Relaxed structures from a DFT study of these cases:
- pseudomorphic Au on Zn(0001)
- Au (Fm-3m)

They can include metastable forms and reference structures, such as a clean host or a free molecule. Learned potentials proposed many of the starting structures, and made any amorphous part.

Whole layers (AuZn8), relaxed in r2SCAN+rVV10 with the first 2 atoms held:
9
Lattice="2.5944 0 0 1.2972 2.2468 0 0 0 39.1" pbc="T T F"
Zn 0 0 2
Zn 2.594 1.498 4.44
Zn 2.594 0.006 6.842
Zn 2.594 1.51 9.277
Zn 2.594 0.018 11.74
Zn 2.594 1.521 14.196
Zn 2.594 0.028 16.633
Zn 2.594 1.53 19.085
Au 2.594 1.568 21.904

Whole layers (AuZn8), relaxed in r2SCAN+rVV10 with the first 2 atoms held:
9
Lattice="2.5944 0 0 1.2972 2.2468 0 0 0 39.1" pbc="T T F"
Zn 0 0 2
Zn 2.594 1.498 4.44
Zn 1.297 2.246 6.842
Zn 2.594 1.497 9.278
Zn 1.297 2.246 11.742
Zn 2.594 1.497 14.199
Zn 1.297 2.245 16.636
Zn 2.594 1.496 19.089
Au 2.594 1.494 21.909

Whole layers (AuZn8), relaxed in PBEsol with the first 2 atoms held:
9
Lattice="2.5966 0 0 1.2983 2.2487 0 0 0 39.1332" pbc="T T F"
Zn 0 0 2.002
Zn 2.597 1.499 4.444
Zn 2.597 0.001 6.846
Zn 2.597 1.5 9.278
Zn 2.597 0.001 11.737
Zn 2.597 1.5 14.189
Zn 2.597 0.002 16.627
Zn 2.597 1.501 19.06
Au 2.597 1.5 21.832

Whole layers (AuZn8), relaxed in rev-vdW-DF2 with the first 2 atoms held:
9
Lattice="2.6269 0 0 1.3135 2.275 0 0 0 39.5899" pbc="T T F"
Zn 0 0 2.025
Zn 2.627 1.517 4.496
Zn 1.313 2.274 6.981
Zn 2.627 1.514 9.517
Zn 1.314 2.272 12.056
Zn 2.627 1.513 14.602
Zn 1.314 2.27 17.115
Zn 2.627 1.511 19.66
Au 2.627 1.502 22.491

Whole layers (AuZn8), relaxed in RPBE with the first 2 atoms held:
9
Lattice="2.6765 0 0 1.3383 2.3179 0 0 0 40.3375" pbc="T T F"
Zn 0 0 2.063
Zn 2.677 1.545 4.581
Zn 1.338 2.317 7.119
Zn 2.676 1.543 9.71
Zn 1.338 2.314 12.305
Zn 2.677 1.541 14.906
Zn 1.338 2.313 17.468
Zn 2.676 1.54 20.075
Au 2.677 1.544 23.015

Whole layers (Au2Zn8), relaxed in r2SCAN+rVV10 with the first 2 atoms held:
10
Lattice="2.5944 0 0 1.2972 2.2468 0 0 0 39.1" pbc="T T F"
Zn 0 0 2
Zn 2.594 1.498 4.44
Zn 2.594 0.002 6.842
Zn 2.594 1.502 9.273
Zn 2.594 0.005 11.73
Zn 2.594 1.505 14.184
Zn 2.594 0.008 16.631
Zn 2.594 1.507 19.081
Au 2.594 1.509 21.854
Au 1.297 1.681 24.912

Whole layers (Au2Zn8), relaxed in PBEsol with the first 2 atoms held:
10
Lattice="2.5966 0 0 1.2983 2.2487 0 0 0 39.1332" pbc="T T F"
Zn 0 0 2.002
Zn 2.597 1.499 4.444
Zn 1.298 2.248 6.849
Zn 2.597 1.498 9.281
Zn 1.298 2.247 11.735
Zn 2.597 1.497 14.187
Zn 1.298 2.246 16.633
Zn 2.597 1.496 19.065
Au 2.597 1.49 21.794
Au 1.298 1.506 24.766

Whole layers (Au2Zn8), relaxed in rev-vdW-DF2 with the first 2 atoms held:
10
Lattice="2.6269 0 0 1.3135 2.275 0 0 0 39.5899" pbc="T T F"
Zn 0 0 2.025
Zn 2.627 1.517 4.496
Zn 2.618 0.002 6.987
Zn 2.61 1.52 9.525
Zn 2.602 0.006 12.056
Zn 2.596 1.524 14.599
Zn 2.592 0.009 17.125
Zn 2.589 1.525 19.68
Au 2.529 1.474 22.463
Au 2.367 0.99 25.573

Whole layers (Au2Zn8), relaxed in RPBE with the first 2 atoms held:
10
Lattice="2.6765 0 0 1.3383 2.3179 0 0 0 40.3375" pbc="T T F"
Zn 0 0 2.063
Zn 2.677 1.545 4.581
Zn 1.339 2.317 7.119
Zn 2.678 1.544 9.71
Zn 1.34 2.316 12.305
Zn 2.679 1.543 14.906
Zn 1.341 2.315 17.468
Zn 2.68 1.541 20.079
Au 2.694 1.528 23.017
Au 3.093 1.395 28.641

Whole layers (Au2Zn8), relaxed in r2SCAN+rVV10 with the first 2 atoms held:
10
Lattice="2.5944 0 0 1.2972 2.2468 0 0 0 39.1" pbc="T T F"
Zn 0 0 2
Zn 2.594 1.498 4.44
Zn 1.297 2.246 6.843
Zn 2.594 1.496 9.274
Zn 1.297 2.245 11.73
Zn 2.594 1.495 14.185
Zn 1.297 2.243 16.631
Zn 2.594 1.494 19.082
Au 2.594 1.49 21.855
Au 1.297 1.516 24.913

Whole layers (Au2Zn8), relaxed in r2SCAN+rVV10 with the first 2 atoms held:
10
Lattice="2.5944 0 0 1.2972 2.2468 0 0 0 39.1" pbc="T T F"
Zn 0 0 2
Zn 2.594 1.498 4.44
Zn 0 0 6.842
Zn 2.595 1.498 9.273
Zn 0 0.001 11.73
Zn 2.595 1.499 14.186
Zn 0.001 0.001 16.632
Zn 2.595 1.499 19.08
Au 2.579 1.463 21.847
Au 2.305 0.829 24.933

Whole layers (Au2Zn8), relaxed in r2SCAN+rVV10 with the first 2 atoms held:
10
Lattice="2.5944 0 0 1.2972 2.2468 0 0 0 39.1" pbc="T T F"
Zn 0 0 2
Zn 2.594 1.498 4.44
Zn 1.297 2.246 6.843
Zn 2.594 1.497 9.274
Zn 1.296 2.245 11.731
Zn 2.593 1.495 14.187
Zn 1.295 2.243 16.633
Zn 2.592 1.494 19.08
Au 2.614 1.513 21.845
Au 2.958 1.856 24.944

Whole layers (Au3Zn8), relaxed in r2SCAN+rVV10 with the first 2 atoms held:
11
Lattice="2.5944 0 0 1.2972 2.2468 0 0 0 39.1" pbc="T T F"
Zn 0 0 2
Zn 2.594 1.498 4.44
Zn 2.594 0.001 6.848
Zn 2.594 1.5 9.285
Zn 2.594 0.003 11.74
Zn 2.594 1.502 14.192
Zn 2.594 0.005 16.642
Zn 2.594 1.503 19.096
Au 2.594 1.52 21.867
Au 1.297 1.528 24.828
Au 1.297 0.393 27.855

Whole layers (Au3Zn8), relaxed in r2SCAN+rVV10 with the first 2 atoms held:
11
Lattice="2.5944 0 0 1.2972 2.2468 0 0 0 39.1" pbc="T T F"
Zn 0 0 2
Zn 2.594 1.498 4.44
Zn 2.594 0.002 6.845
Zn 2.594 1.501 9.277
Zn 2.594 0.004 11.729
Zn 2.594 1.502 14.177
Zn 2.594 0.004 16.624
Zn 2.594 1.5 19.074
Au 2.594 1.471 21.841
Au 1.297 1.351 24.802
Au 2.594 1.238 27.83

Whole layers (Au3Zn8), relaxed in PBEsol with the first 2 atoms held:
11
Lattice="2.5966 0 0 1.2983 2.2487 0 0 0 39.1332" pbc="T T F"
Zn 0 0 2.002
Zn 2.597 1.499 4.444
Zn 1.298 2.244 6.851
Zn 2.597 1.491 9.284
Zn 1.298 2.237 11.734
Zn 2.597 1.484 14.182
Zn 1.298 2.233 16.63
Zn 2.597 1.479 19.061
Au 2.597 1.593 21.784
Au 1.298 1.532 24.651
Au 2.597 1.486 27.589

Whole layers (Au3Zn8), relaxed in PBEsol with the first 2 atoms held:
11
Lattice="2.5966 0 0 1.2983 2.2487 0 0 0 39.1332" pbc="T T F"
Zn 0 0 2.002
Zn 2.597 1.499 4.444
Zn 0.003 0.001 6.844
Zn 2.602 1.502 9.268
Zn 0.008 0.004 11.716
Zn 2.606 1.504 14.163
Zn 0.012 0.006 16.608
Zn 2.61 1.506 19.013
Au 1.318 0.774 21.538
Au 1.349 0.746 24.477
Au 2.616 0.314 27.39

Whole layers (Au3Zn8), relaxed in rev-vdW-DF2 with the first 2 atoms held:
11
Lattice="2.6269 0 0 1.3135 2.275 0 0 0 39.5899" pbc="T T F"
Zn 0 0 2.025
Zn 2.627 1.517 4.496
Zn 3.937 2.271 6.986
Zn 2.62 1.509 9.521
Zn 3.931 2.264 12.05
Zn 2.614 1.502 14.585
Zn 3.925 2.258 17.11
Zn 2.608 1.497 19.656
Au 2.553 1.455 22.433
Au 2.472 1.401 25.458
Au 1.193 1.361 28.457

Whole layers (Au3Zn8), relaxed in RPBE with the first 2 atoms held:
11
Lattice="2.6765 0 0 1.3383 2.3179 0 0 0 40.3375" pbc="T T F"
Zn 0 0 2.063
Zn 2.677 1.545 4.581
Zn 0 0 7.118
Zn 2.676 1.546 9.709
Zn 2.676 0 12.303
Zn 2.676 1.546 14.904
Zn 2.676 0 17.465
Zn 2.676 1.546 20.075
Au 2.674 1.548 23.011
Au 2.211 1.779 28.577
Au 0.773 1.317 34.157

Whole layers (Au3Zn8), relaxed in r2SCAN+rVV10 with the first 2 atoms held:
11
Lattice="2.5944 0 0 1.2972 2.2468 0 0 0 39.1" pbc="T T F"
Zn 0 0 2
Zn 2.594 1.498 4.44
Zn 2.594 0 6.842
Zn 2.593 1.498 9.268
Zn 2.593 0 11.722
Zn 2.592 1.498 14.172
Zn 2.592 0 16.62
Zn 2.591 1.499 19.043
Au 1.289 0.766 21.644
Au 1.296 0.783 24.636
Au 2.552 0.747 27.639

Whole layers (Au3Zn8), relaxed in r2SCAN+rVV10 with the first 2 atoms held:
11
Lattice="2.5944 0 0 1.2972 2.2468 0 0 0 39.1" pbc="T T F"
Zn 0 0 2
Zn 2.594 1.498 4.44
Zn 3.89 2.246 6.847
Zn 2.592 1.496 9.281
Zn 3.887 2.243 11.735
Zn 2.589 1.493 14.185
Zn 3.885 2.241 16.633
Zn 2.587 1.49 19.076
Au 2.56 1.466 21.834
Au 2.516 1.428 24.85
Au 1.217 1.418 27.859

Whole layers (Au3Zn8), relaxed in r2SCAN+rVV10 with the first 2 atoms held:
11
Lattice="2.5944 0 0 1.2972 2.2468 0 0 0 39.1" pbc="T T F"
Zn 0 0 2
Zn 2.594 1.498 4.44
Zn 1.298 2.247 6.848
Zn 2.596 1.497 9.283
Zn 1.3 2.246 11.738
Zn 2.598 1.497 14.189
Zn 1.302 2.246 16.637
Zn 2.6 1.496 19.082
Au 2.609 1.492 21.841
Au 2.61 1.505 24.858
Au 1.318 1.56 27.867

Whole layers (AuZn8), relaxed in r2SCAN+rVV10 with the first 2 atoms held:
9
Lattice="2.5944 0 0 1.2972 2.2468 0 0 0 39.1" pbc="T T F"
Zn 0 0 2
Zn 2.594 1.498 4.44
Zn 0 0 6.83
Zn 2.594 1.498 9.264
Zn 0 0 11.737
Zn 2.594 1.498 14.2
Zn 0 0 16.635
Au 2.594 1.498 19.221
Zn 1.297 2.246 21.834

Whole layers (AuZn8), relaxed in r2SCAN+rVV10 with the first 2 atoms held:
9
Lattice="2.5944 0 0 1.2972 2.2468 0 0 0 39.1" pbc="T T F"
Zn 0 0 2
Zn 2.594 1.498 4.44
Zn 1.297 2.246 6.831
Zn 2.594 1.496 9.265
Zn 1.297 2.245 11.737
Zn 2.594 1.498 14.198
Zn 2.594 0.002 16.628
Au 2.594 1.48 19.235
Zn 1.297 0.739 21.869

Whole layers (AuZn8), relaxed in PBEsol with the first 2 atoms held:
9
Lattice="2.5966 0 0 1.2983 2.2487 0 0 0 39.1332" pbc="T T F"
Zn 0 0 2.002
Zn 2.597 1.499 4.444
Zn 0 0 6.835
Zn 2.597 1.5 9.269
Zn 2.597 0.001 11.736
Zn 2.597 1.501 14.193
Zn 2.597 0.002 16.617
Au 2.597 1.503 19.146
Zn 2.597 0.003 21.705

Whole layers (AuZn8), relaxed in rev-vdW-DF2 with the first 2 atoms held:
9
Lattice="2.6269 0 0 1.3135 2.275 0 0 0 39.5899" pbc="T T F"
Zn 0 0 2.025
Zn 2.627 1.517 4.496
Zn 2.627 0.001 6.96
Zn 2.627 1.518 9.473
Zn 2.627 0.002 12.022
Zn 2.627 1.518 14.554
Zn 2.627 0.002 17.061
Au 2.627 1.52 19.66
Zn 2.627 0.004 22.284

Whole layers (AuZn8), relaxed in RPBE with the first 2 atoms held:
9
Lattice="2.6765 0 0 1.3383 2.3179 0 0 0 40.3375" pbc="T T F"
Zn 0 0 2.063
Zn 2.677 1.545 4.581
Zn 2.676 0 7.093
Zn 2.676 1.546 9.654
Zn 0 0 12.258
Zn 2.676 1.545 14.839
Zn 1.338 2.317 17.399
Au 2.676 1.545 20.045
Zn 1.338 2.317 22.723
